Tetragonal Mg3Ag2P2S from first principles

The formula and the starting structure were drawn at random, so another structure may well be more stable.

Structure relaxed by r2SCAN in the program VASP. Relaxed separately: PBEsol (GPAW) and the machine-learned potential PET-OMAD-S.

Computing times, on virtual CPUs of a shared AMD EPYC server
Method | k-points | One run
r2SCAN (VASP) | 11×11×4 | not given
r2SCAN (GPAW) | 11×11×4 | 3.7 min on 8 CPUs
PBEsol (GPAW) | 11×11×4 | 2.6 min on 4 CPUs
r2SCAN+D4 (VASP) | 11×11×4 | not given
PET-OMAD-S | n/a | under 1 s on 1 CPU
One run is the wall time to compute the 8-atom cell from scratch, at fixed geometry with those k-points, plus any analysis of its bands, orbitals and charges, which differs between methods.

A machine-learned potential finds that this structure, once disturbed, distorts and gains at least 59 meV per atom. The formation energy's elemental references include orthorhombic P and the S8 molecule. The density of states is a broadened average over interpolated bands, and can be 20% or more from the value at the Fermi level itself.

{"space_group": "P4/mmm (No. 123)", "abc_angstrom": [3.883, 3.883, 9.514], "angles": [90, 90, 90], "sites": [["Mg", "2h", 0.5, 0.5, 0.2431], ["Mg", "1b", 0, 0, 0.5], ["P", "2g", 0, 0, 0.21], ["S", "1d", 0.5, 0.5, 0.5], ["Ag", "2f", 0, 0.5, 0]]}

At 0 K, PET-OMAD-S finds almost no stiffness against one strain.

Formation energy (eV/atom): r2SCAN gives −0.563, PBEsol gives −0.510, PET-OMAD-S gives −0.517
Volume per atom (Å³): r2SCAN gives 17.93, PBEsol gives 17.64, PET-OMAD-S gives 17.57
Density of states at E_F (states/eV per atom): r2SCAN gives 0.34, PBEsol gives 0.37

It has no band gap in r2SCAN, and the states at the Fermi level are mainly P p and Ag d.